Relaxed structures: amorphous Al0.7Er0.3O1.5 on 4H-SiC

The learned potential PET-MAD made the insulator by melting and quenching. DFT then relaxed each cell, the stacks only partly.

A periodic stack with two interfaces, and hydrogen caps where the channel is cut (Al31C120Er13H24O78Si120), relaxed in r2SCAN:
386
Lattice="9.2284 5.328 0 -9.2284 5.328 0 0 0 44.8582" pbc="T T T"
Si -1.502 2.623 0.02
Si 1.538 2.678 0.002
Si -3.101 5.326 0.007
Si -0.06 5.357 0.014
Si 4.633 7.955 0.02
Si 6.226 5.362 0.077
C 0.027 1.776 0.648
C -4.627 4.422 0.601
C -1.567 4.417 0.607
C 4.636 4.43 0.554
C 1.541 4.47 0.573
C -6.164 7.092 0.608
C -3.085 7.105 0.617
C -0.027 7.129 0.599
C 3.079 7.11 0.619
C 1.533 9.748 0.604
C -1.498 9.77 0.633
C -3.056 1.791 0.685
Si -3.07 1.782 2.542
Si 0.005 1.773 2.522
Si -4.617 4.433 2.507
Si -1.548 4.433 2.511
Si 1.539 4.448 2.494
Si 4.617 4.434 2.496
Si -6.155 7.1 2.51
Si -3.076 7.105 2.509
Si -0.006 7.114 2.495
Si 3.074 7.106 2.507
Si -1.523 9.764 2.514
Si 1.536 9.762 2.5
C -1.538 0.888 3.142
C 1.538 0.888 3.142
C -6.152 3.552 3.142
C -3.076 3.552 3.142
C 0 3.552 3.142
C 3.076 3.552 3.142
C 6.152 3.552 3.142
C -4.614 6.216 3.142
C -1.538 6.216 3.142
C 1.538 6.216 3.142
C 4.614 6.216 3.142
C 0 8.88 3.142
Si -1.538 0.888 5.036
Si 1.538 0.888 5.036
Si -6.152 3.552 5.036
Si -3.076 3.552 5.036
Si 0 3.552 5.036
Si 3.076 3.552 5.036
Si 6.152 3.552 5.036
Si -4.614 6.216 5.036
Si -1.538 6.216 5.036
Si 1.538 6.216 5.036
Si 4.614 6.216 5.036
Si 0 8.88 5.036
C -3.076 1.776 5.666
C 0 1.776 5.666
C 3.076 1.776 5.666
C -7.69 4.44 5.666
C -4.614 4.44 5.666
C -1.538 4.44 5.666
C 1.538 4.44 5.666
C 4.614 4.44 5.666
C 7.69 4.44 5.666
C -3.076 7.104 5.666
C 0 7.104 5.666
C 3.076 7.104 5.666
Si -3.076 1.776 7.554
Si 0 1.776 7.554
Si 3.076 1.776 7.554
Si -7.69 4.44 7.554
Si -4.614 4.44 7.554
Si -1.538 4.44 7.554
Si 1.538 4.44 7.554
Si 4.614 4.44 7.554
Si 7.69 4.44 7.554
Si -3.076 7.104 7.554
Si 0 7.104 7.554
Si 3.076 7.104 7.554
C 0 0 8.178
C -4.614 2.664 8.178
C -1.538 2.664 8.178
C 1.538 2.664 8.178
C 4.614 2.664 8.178
C -6.152 5.328 8.178
C -3.076 5.328 8.178
C 0 5.328 8.178
C 3.076 5.328 8.178
C 6.152 5.328 8.178
C -1.538 7.992 8.178
C 1.538 7.992 8.178
Si 0 0 10.071
Si -4.614 2.664 10.071
Si -1.538 2.664 10.071
Si 1.538 2.664 10.071
Si 4.614 2.664 10.071
Si -6.152 5.328 10.071
Si -3.076 5.328 10.071
Si 0 5.328 10.071
Si 3.076 5.328 10.071
Si 6.152 5.328 10.071
Si -1.538 7.992 10.071
Si 1.538 7.992 10.071
C -3.076 1.776 10.702
C 0 1.776 10.702
C 3.076 1.776 10.702
C -7.69 4.44 10.702
C -4.614 4.44 10.702
C -1.538 4.44 10.702
C 1.538 4.44 10.702
C 4.614 4.44 10.702
C 7.69 4.44 10.702
C -3.076 7.104 10.702
C 0 7.104 10.702
C 3.076 7.104 10.702
H -3.076 1.776 11.772
H 0 1.776 11.772
H 3.076 1.776 11.772
H -7.69 4.44 11.772
H -4.614 4.44 11.772
H -1.538 4.44 11.772
H 1.538 4.44 11.772
H 4.614 4.44 11.772
H 7.69 4.44 11.772
H -3.076 7.104 11.772
H 0 7.104 11.772
H 3.076 7.104 11.772
H -3.076 1.776 15.632
H 0 1.776 15.632
H 3.076 1.776 15.632
H -7.69 4.44 15.632
H -4.614 4.44 15.632
H -1.538 4.44 15.632
H 1.538 4.44 15.632
H 4.614 4.44 15.632
H 7.69 4.44 15.632
H -3.076 7.104 15.632
H 0 7.104 15.632
H 3.076 7.104 15.632
C -3.076 1.776 16.702
C 0 1.776 16.702
C 3.076 1.776 16.702
C -7.69 4.44 16.702
C -4.614 4.44 16.702
C -1.538 4.44 16.702
C 1.538 4.44 16.702
C 4.614 4.44 16.702
C 7.69 4.44 16.702
C -3.076 7.104 16.702
C 0 7.104 16.702
C 3.076 7.104 16.702
Si 0 0 17.333
Si -4.614 2.664 17.333
Si -1.538 2.664 17.333
Si 1.538 2.664 17.333
Si 4.614 2.664 17.333
Si -6.152 5.328 17.333
Si -3.076 5.328 17.333
Si 0 5.328 17.333
Si 3.076 5.328 17.333
Si 6.152 5.328 17.333
Si -1.538 7.992 17.333
Si 1.538 7.992 17.333
C 0 0 19.227
C -4.614 2.664 19.227
C -1.538 2.664 19.227
C 1.538 2.664 19.227
C 4.614 2.664 19.227
C -6.152 5.328 19.227
C -3.076 5.328 19.227
C 0 5.328 19.227
C 3.076 5.328 19.227
C 6.152 5.328 19.227
C -1.538 7.992 19.227
C 1.538 7.992 19.227
Si -3.076 1.776 19.85
Si 0 1.776 19.85
Si 3.076 1.776 19.85
Si -7.69 4.44 19.85
Si -4.614 4.44 19.85
Si -1.538 4.44 19.85
Si 1.538 4.44 19.85
Si 4.614 4.44 19.85
Si 7.69 4.44 19.85
Si -3.076 7.104 19.85
Si 0 7.104 19.85
Si 3.076 7.104 19.85
C -3.076 1.776 21.738
C 0 1.776 21.738
C 3.076 1.776 21.738
C -7.69 4.44 21.738
C -4.614 4.44 21.738
C -1.538 4.44 21.738
C 1.538 4.44 21.738
C 4.614 4.44 21.738
C 7.69 4.44 21.738
C -3.076 7.104 21.738
C 0 7.104 21.738
C 3.076 7.104 21.738
Si -1.538 0.888 22.369
Si 1.538 0.888 22.369
Si -6.152 3.552 22.369
Si -3.076 3.552 22.369
Si 0 3.552 22.369
Si 3.076 3.552 22.369
Si 6.152 3.552 22.369
Si -4.614 6.216 22.369
Si -1.538 6.216 22.369
Si 1.538 6.216 22.369
Si 4.614 6.216 22.369
Si 0 8.88 22.369
C -1.538 0.888 24.262
C 1.538 0.888 24.262
C -6.152 3.552 24.262
C -3.076 3.552 24.262
C 0 3.552 24.262
C 3.076 3.552 24.262
C 6.152 3.552 24.262
C -4.614 6.216 24.262
C -1.538 6.216 24.262
C 1.538 6.216 24.262
C 4.614 6.216 24.262
C 0 8.88 24.262
Si -3.083 1.781 24.9
Si -0.001 1.773 24.88
Si -7.691 4.44 24.873
Si -4.62 4.439 24.913
Si -1.529 4.445 24.908
Si 1.544 4.435 24.909
Si 4.612 4.441 24.901
Si 7.685 4.44 24.878
Si -6.155 7.1 24.901
Si -3.073 7.106 24.901
Si 0.003 7.092 24.911
Si 3.075 7.103 24.893
C 1.527 9.766 26.742
C -3.096 1.792 26.815
C -0.012 1.763 26.756
C -4.634 4.442 26.83
C -1.516 4.448 26.804
C 1.558 4.42 26.813
C 4.61 4.446 26.79
C 7.679 4.44 26.755
C -6.166 7.093 26.793
C -3.07 7.112 26.779
C 0.019 7.078 26.832
C 3.066 7.099 26.787
Si -0.011 10.638 27.339
Si 1.527 2.636 27.415
Si -1.532 2.67 27.38
Si -6.191 5.335 27.419
Si 3.083 5.322 27.445
Si 6.148 5.325 27.385
Si -3.068 5.35 27.434
Si -4.625 7.982 27.426
Si -1.528 7.989 27.399
Si 1.547 8.009 27.385
Si 4.573 7.992 27.43
Si 0.039 5.29 27.486
O -1.468 2.65 29.035
O 4.585 2.671 29.015
O -3.047 5.33 29.026
O -1.403 8.13 29.018
O -0.012 10.567 29.021
O 1.362 2.507 29.051
O 0.247 5.106 29.148
O -6.426 5.269 29.072
O 6.165 5.394 29.055
O 3.114 5.463 29.098
O 4.415 7.951 29.145
O 1.582 8.152 29.057
Al 0 3.361 30.14
Al 0.029 8.778 30.052
Al 1.488 0.906 30.16
Al -6.253 3.74 30.158
Al 4.462 6.148 30.154
Al 7.74 6.072 30.189
Er -3.133 3.8 30.431
Er -3.219 8.63 30.39
Al 1.364 5.95 30.458
O -0.062 1.613 30.873
O 6.249 6.961 30.963
O -1.32 9.698 31.048
O 0.209 7.24 31.059
O 1.502 9.693 31.123
O 2.92 6.791 31.202
O -5.009 4.344 31.311
O 2.56 1.616 31.38
O -1.255 4.012 31.357
O 1.275 4.293 31.389
O 4.945 4.942 31.466
O -2.92 7.332 32.048
Al 2.01 2.941 32.37
Al 5.817 6.149 32.467
Er -4.878 6.3 32.555
Er -0.981 8.049 32.724
Al -0.547 4.09 32.92
Al 2.958 6.793 33.017
Al 1.665 9.655 33.004
O 0.472 2.643 33.363
O 3.45 3.009 33.372
O 4.628 7.043 33.401
O -0.454 5.771 33.569
O 7.094 6.313 33.633
O 1.683 7.92 33.576
O 0.086 10.124 33.563
O -6.405 5.298 33.83
Al -0.409 1.093 33.955
O 2.492 5.466 34.161
O -1.737 3.887 34.331
O -3.812 5.833 34.433
Al -2.096 5.743 34.613
Al 3.518 4.069 34.767
O -1.499 7.587 34.795
Er 0.848 6.411 35.164
Er 5.776 7.098 35.323
O 4.875 4.96 35.49
O -0.505 1.652 35.711
Al -0.788 3.449 35.77
Er -5.47 5.391 35.772
O -4.79 3.301 36.021
O 3.147 3.024 36.15
O 0.693 4.267 36.187
O -1.681 5.727 36.444
Al -1.669 7.546 36.516
O -2.1 3.144 36.901
Al 5.483 4.524 37.1
O 0.033 7.816 37.074
O 6.487 5.93 37.187
Al 1.922 3.433 37.313
Al -1.207 1.331 37.406
O -6.791 4.247 37.403
O -2.903 8.334 37.398
O -4.107 5.836 37.507
Al 3.74 8.399 37.625
Al -2.808 4.612 37.708
O 0.049 0.118 38.027
O 3.026 6.87 37.996
Al 0.835 9.207 37.988
O 2.223 2.07 38.487
O 4.411 4.303 38.521
O 1.659 4.693 38.547
O -4.134 3.562 38.687
Er 0.302 6.332 38.839
O -0.692 2.241 38.875
Er -4.48 7.396 38.855
Al 3.196 5.465 38.992
O -1.657 4.94 39.115
Al 0.814 1.303 39.197
O 0.799 8.486 39.594
Al -1.303 3.439 40.014
Al -4.339 3.86 40.391
O -3.078 7.825 40.592
O 2.856 5.663 40.693
O 0.983 0.728 40.846
O -4.619 5.603 40.767
O 0.05 6.117 40.857
O -2.77 3.225 41.05
O 0.013 3.166 41.145
O 3.488 8.353 41.054
O 5.35 6.124 41.257
Er 1.548 9.306 41.51
Er -1.777 6.43 41.771
Al 3.736 6.73 41.839
Er 1.281 4.749 41.929
Er 5.689 4.04 41.954
Al 0.314 1.726 42.243
Al -2.945 1.876 42.355
Al -4.775 6.084 42.441
O -4.691 7.798 43.135
O 0.174 0.146 43.179
O -1.43 2.383 43.221
O 1.468 2.712 43.212
O -6.145 5.308 43.188
O 3.167 5.45 43.162
O -3.26 5.451 43.202
O 4.779 7.739 43.238
O 1.565 7.946 43.17
O -1.784 8.12 43.155
O -0.265 5.406 43.271
O 6.426 5.524 43.332
Si -9.196 5.34 44.816
Si -6.184 5.295 44.848
Si 3.102 5.366 44.819
Si -4.635 7.955 44.842
Si -1.569 8.026 44.801
Si 1.531 7.975 44.79

A periodic stack with two interfaces, and hydrogen caps where the channel is cut (Al31C120Er13H24O78Si120), relaxed in r2SCAN:
386
Lattice="9.2284 5.328 0 -9.2284 5.328 0 0 0 44.7196" pbc="T T T"
Si -3.126 5.33 0.021
Si 3.042 5.351 0.04
Si -6.175 5.375 0.077
C 6.114 7.097 0.529
C -0.053 1.788 0.605
C 3.029 1.824 0.606
C 1.492 4.443 0.59
C 7.639 4.438 0.61
C -7.728 4.485 0.617
C -1.569 4.467 0.626
C 4.589 4.455 0.643
C -3.108 7.126 0.57
C 0 7.136 0.576
C 3.063 7.123 0.64
C -4.648 4.453 0.674
Si -0.007 1.778 2.502
Si 3.064 1.788 2.513
Si -7.698 4.447 2.507
Si -4.62 4.437 2.534
Si -1.542 4.444 2.513
Si 1.527 4.436 2.499
Si 4.617 4.441 2.523
Si 7.678 4.438 2.505
Si -3.08 7.109 2.497
Si 0.003 7.109 2.494
Si 3.076 7.11 2.514
Si 6.145 7.097 2.486
C -1.538 0.888 3.142
C 1.538 0.888 3.142
C -6.152 3.552 3.142
C -3.076 3.552 3.142
C 0 3.552 3.142
C 3.076 3.552 3.142
C 6.152 3.552 3.142
C -4.614 6.216 3.142
C -1.538 6.216 3.142
C 1.538 6.216 3.142
C 4.614 6.216 3.142
C 0 8.88 3.142
Si -1.538 0.888 5.036
Si 1.538 0.888 5.036
Si -6.152 3.552 5.036
Si -3.076 3.552 5.036
Si 0 3.552 5.036
Si 3.076 3.552 5.036
Si 6.152 3.552 5.036
Si -4.614 6.216 5.036
Si -1.538 6.216 5.036
Si 1.538 6.216 5.036
Si 4.614 6.216 5.036
Si 0 8.88 5.036
C -3.076 1.776 5.666
C 0 1.776 5.666
C 3.076 1.776 5.666
C -7.69 4.44 5.666
C -4.614 4.44 5.666
C -1.538 4.44 5.666
C 1.538 4.44 5.666
C 4.614 4.44 5.666
C 7.69 4.44 5.666
C -3.076 7.104 5.666
C 0 7.104 5.666
C 3.076 7.104 5.666
Si -3.076 1.776 7.554
Si 0 1.776 7.554
Si 3.076 1.776 7.554
Si -7.69 4.44 7.554
Si -4.614 4.44 7.554
Si -1.538 4.44 7.554
Si 1.538 4.44 7.554
Si 4.614 4.44 7.554
Si 7.69 4.44 7.554
Si -3.076 7.104 7.554
Si 0 7.104 7.554
Si 3.076 7.104 7.554
C 0 0 8.178
C -4.614 2.664 8.178
C -1.538 2.664 8.178
C 1.538 2.664 8.178
C 4.614 2.664 8.178
C -6.152 5.328 8.178
C -3.076 5.328 8.178
C 0 5.328 8.178
C 3.076 5.328 8.178
C 6.152 5.328 8.178
C -1.538 7.992 8.178
C 1.538 7.992 8.178
Si 0 0 10.071
Si -4.614 2.664 10.071
Si -1.538 2.664 10.071
Si 1.538 2.664 10.071
Si 4.614 2.664 10.071
Si -6.152 5.328 10.071
Si -3.076 5.328 10.071
Si 0 5.328 10.071
Si 3.076 5.328 10.071
Si 6.152 5.328 10.071
Si -1.538 7.992 10.071
Si 1.538 7.992 10.071
C -3.076 1.776 10.702
C 0 1.776 10.702
C 3.076 1.776 10.702
C -7.69 4.44 10.702
C -4.614 4.44 10.702
C -1.538 4.44 10.702
C 1.538 4.44 10.702
C 4.614 4.44 10.702
C 7.69 4.44 10.702
C -3.076 7.104 10.702
C 0 7.104 10.702
C 3.076 7.104 10.702
H -3.076 1.776 11.772
H 0 1.776 11.772
H 3.076 1.776 11.772
H -7.69 4.44 11.772
H -4.614 4.44 11.772
H -1.538 4.44 11.772
H 1.538 4.44 11.772
H 4.614 4.44 11.772
H 7.69 4.44 11.772
H -3.076 7.104 11.772
H 0 7.104 11.772
H 3.076 7.104 11.772
H -3.076 1.776 15.632
H 0 1.776 15.632
H 3.076 1.776 15.632
H -7.69 4.44 15.632
H -4.614 4.44 15.632
H -1.538 4.44 15.632
H 1.538 4.44 15.632
H 4.614 4.44 15.632
H 7.69 4.44 15.632
H -3.076 7.104 15.632
H 0 7.104 15.632
H 3.076 7.104 15.632
C -3.076 1.776 16.702
C 0 1.776 16.702
C 3.076 1.776 16.702
C -7.69 4.44 16.702
C -4.614 4.44 16.702
C -1.538 4.44 16.702
C 1.538 4.44 16.702
C 4.614 4.44 16.702
C 7.69 4.44 16.702
C -3.076 7.104 16.702
C 0 7.104 16.702
C 3.076 7.104 16.702
Si 0 0 17.333
Si -4.614 2.664 17.333
Si -1.538 2.664 17.333
Si 1.538 2.664 17.333
Si 4.614 2.664 17.333
Si -6.152 5.328 17.333
Si -3.076 5.328 17.333
Si 0 5.328 17.333
Si 3.076 5.328 17.333
Si 6.152 5.328 17.333
Si -1.538 7.992 17.333
Si 1.538 7.992 17.333
C 0 0 19.227
C -4.614 2.664 19.227
C -1.538 2.664 19.227
C 1.538 2.664 19.227
C 4.614 2.664 19.227
C -6.152 5.328 19.227
C -3.076 5.328 19.227
C 0 5.328 19.227
C 3.076 5.328 19.227
C 6.152 5.328 19.227
C -1.538 7.992 19.227
C 1.538 7.992 19.227
Si -3.076 1.776 19.85
Si 0 1.776 19.85
Si 3.076 1.776 19.85
Si -7.69 4.44 19.85
Si -4.614 4.44 19.85
Si -1.538 4.44 19.85
Si 1.538 4.44 19.85
Si 4.614 4.44 19.85
Si 7.69 4.44 19.85
Si -3.076 7.104 19.85
Si 0 7.104 19.85
Si 3.076 7.104 19.85
C -3.076 1.776 21.738
C 0 1.776 21.738
C 3.076 1.776 21.738
C -7.69 4.44 21.738
C -4.614 4.44 21.738
C -1.538 4.44 21.738
C 1.538 4.44 21.738
C 4.614 4.44 21.738
C 7.69 4.44 21.738
C -3.076 7.104 21.738
C 0 7.104 21.738
C 3.076 7.104 21.738
Si -1.538 0.888 22.369
Si 1.538 0.888 22.369
Si -6.152 3.552 22.369
Si -3.076 3.552 22.369
Si 0 3.552 22.369
Si 3.076 3.552 22.369
Si 6.152 3.552 22.369
Si -4.614 6.216 22.369
Si -1.538 6.216 22.369
Si 1.538 6.216 22.369
Si 4.614 6.216 22.369
Si 0 8.88 22.369
C -1.538 0.888 24.262
C 1.538 0.888 24.262
C -6.152 3.552 24.262
C -3.076 3.552 24.262
C 0 3.552 24.262
C 3.076 3.552 24.262
C 6.152 3.552 24.262
C -4.614 6.216 24.262
C -1.538 6.216 24.262
C 1.538 6.216 24.262
C 4.614 6.216 24.262
C 0 8.88 24.262
Si -3.066 1.773 24.9
Si 0.005 1.771 24.905
Si -4.605 4.434 24.91
Si -1.536 4.434 24.919
Si 1.535 4.431 24.877
Si 4.633 4.439 24.863
Si -6.154 7.097 24.883
Si -3.071 7.104 24.905
Si 0.002 7.109 24.921
Si 3.083 7.107 24.887
Si -1.528 9.763 24.901
Si 1.536 9.751 24.924
C 4.683 4.425 26.73
C -3.028 1.754 26.788
C 0.033 1.755 26.808
C -4.575 4.412 26.802
C 1.558 4.413 26.762
C -6.142 7.078 26.755
C -3.056 7.102 26.811
C 0.015 7.096 26.845
C 3.121 7.081 26.774
C -1.492 9.749 26.778
C 1.555 9.713 26.844
C -1.515 4.417 26.855
Si 3.148 5.282 27.252
Si -4.619 7.986 27.335
Si 1.571 2.627 27.412
Si -6.127 5.295 27.422
Si 0.032 5.316 27.412
Si 6.225 5.308 27.422
Si 4.675 7.948 27.426
Si -1.501 2.615 27.463
Si -3.065 5.334 27.455
Si 1.593 7.922 27.496
Si -1.528 8.009 27.484
Si 0.028 10.633 27.453
O 3.131 5.123 28.902
O 4.444 2.759 28.97
O -6.116 5.257 29.011
O 6.371 5.319 29.046
O -0.07 0.077 29.096
O -1.413 2.551 29.137
O 1.61 2.624 29.103
O 0.168 5.335 29.088
O -3.013 5.445 29.105
O 1.755 7.605 29.149
O 4.76 7.856 29.066
O -1.63 8.145 29.131
Al 1.753 5.912 29.718
Al 3.073 3.511 29.922
Al 0.184 1.665 30.223
Al -1.386 9.668 30.239
Er -5.445 3.92 30.45
Er -1.538 4.42 30.451
Er -3.452 7.245 30.49
Er 6.044 6.763 30.641
O 2.174 4.745 31.007
O -1.197 0.716 31.202
O 6.323 3.876 31.221
O -0.014 3.168 31.292
O 1.438 0.924 31.414
O 3.819 2.824 31.434
O -3.326 3.505 31.41
O -0.129 9.092 31.47
O -5.003 5.712 31.626
O 3.14 7.607 31.853
O -1.886 5.973 32.016
Al 1.225 3.903 32.288
Al -6.314 6.795 32.31
Al -9.013 5.322 32.382
Er 1.055 7.735 32.629
O 0.655 5.413 32.932
Er 5.173 3.915 33.028
O 5.417 6.28 33.037
Er -3.685 5.082 33.185
O 2.033 2.739 33.356
Al 3.989 7.356 33.407
O 1.494 9.728 33.38
Al -0.92 5.727 33.541
O -0.399 1.035 33.789
O 7.122 4.307 33.92
O -3.548 7.236 33.866
Al 7.108 6.031 33.968
O -4.81 3.541 34.215
O -5.793 6.035 34.221
O -1.865 4.564 34.409
O 2.457 7.349 34.413
Al -6.435 4.258 34.566
O -0.271 7.102 34.552
Er 1.381 1.506 35.223
O 4.851 3.76 35.319
Al -4.772 7.218 35.341
Er -2.075 8.161 35.417
O 6.603 6.649 35.529
Al 1.287 6.585 35.6
O 2.058 4.952 35.746
Er -1.989 3.321 36.135
O -7.206 4.709 36.055
O 3.036 2.452 36.319
O -3.402 6.573 36.39
O 0.065 2.858 36.489
Al 3.536 4.219 36.496
Al 6.191 5.625 36.929
Al 0.936 4.303 36.988
O -0.102 5.721 36.955
O 1.522 7.525 37.081
O 7.189 4.186 37.161
O 4.471 5.509 37.313
Al 1.959 9.173 37.615
O -2.319 4.248 38.039
Al -2.954 5.891 37.97
O 6.6 6.795 38.192
O 2.081 4.263 38.304
Al 0.198 6.981 38.274
O 3.521 8.593 38.61
O 0.14 8.849 38.618
O -7.273 5.306 38.663
O -1.679 7.017 38.756
O -4.499 6.008 38.856
Al -1.88 8.872 38.874
Er 4.579 6.757 39.175
O 5.599 3.59 39.266
Er -1.505 2.701 39.509
Al -5.768 4.807 39.572
O 0.713 6.242 39.842
Al -4.428 7.502 39.811
Al 1.888 4.893 39.927
Al 0.643 10.131 39.878
O 0.234 1.19 40.398
O 3.578 5.116 40.611
O -1.187 9.435 40.569
O -3.258 2.326 40.654
O 0.922 3.67 40.809
O -7.187 4.277 40.857
O -5.925 7.144 40.866
O -1.636 4.365 41.084
O -3.335 6.96 41.104
Al 1.567 2.032 41.219
O -4.754 4.586 41.166
Er -1.239 6.552 41.234
Al -3.258 3.649 41.897
Al -4.637 6.274 42.127
Al -6.216 3.833 42.238
Al -0.258 3.791 42.215
Al 4.304 4.525 42.176
Al -1.526 9.728 42.262
O 6.04 5.015 42.921
O 1.202 2.632 42.987
O 4.457 2.774 43.033
O -4.671 2.919 43.039
O -0.107 5.351 43.044
O -1.474 8.08 43.014
O -1.624 2.881 43.052
O -3.261 5.3 43.093
O 8.939 5.31 43.081
O -6.045 5.452 43.144
O 1.805 8.185 43.098
O 3.149 5.3 43.165
Si -4.661 2.7 44.692
Si -1.583 2.693 44.701
Si 1.46 2.662 44.657
Si 4.561 2.711 44.709
Si 6.099 5.296 44.667
Si 9.164 5.341 44.69
Si -0.031 5.37 44.703
Si -1.544 7.998 44.679
Si 1.565 8.039 44.68
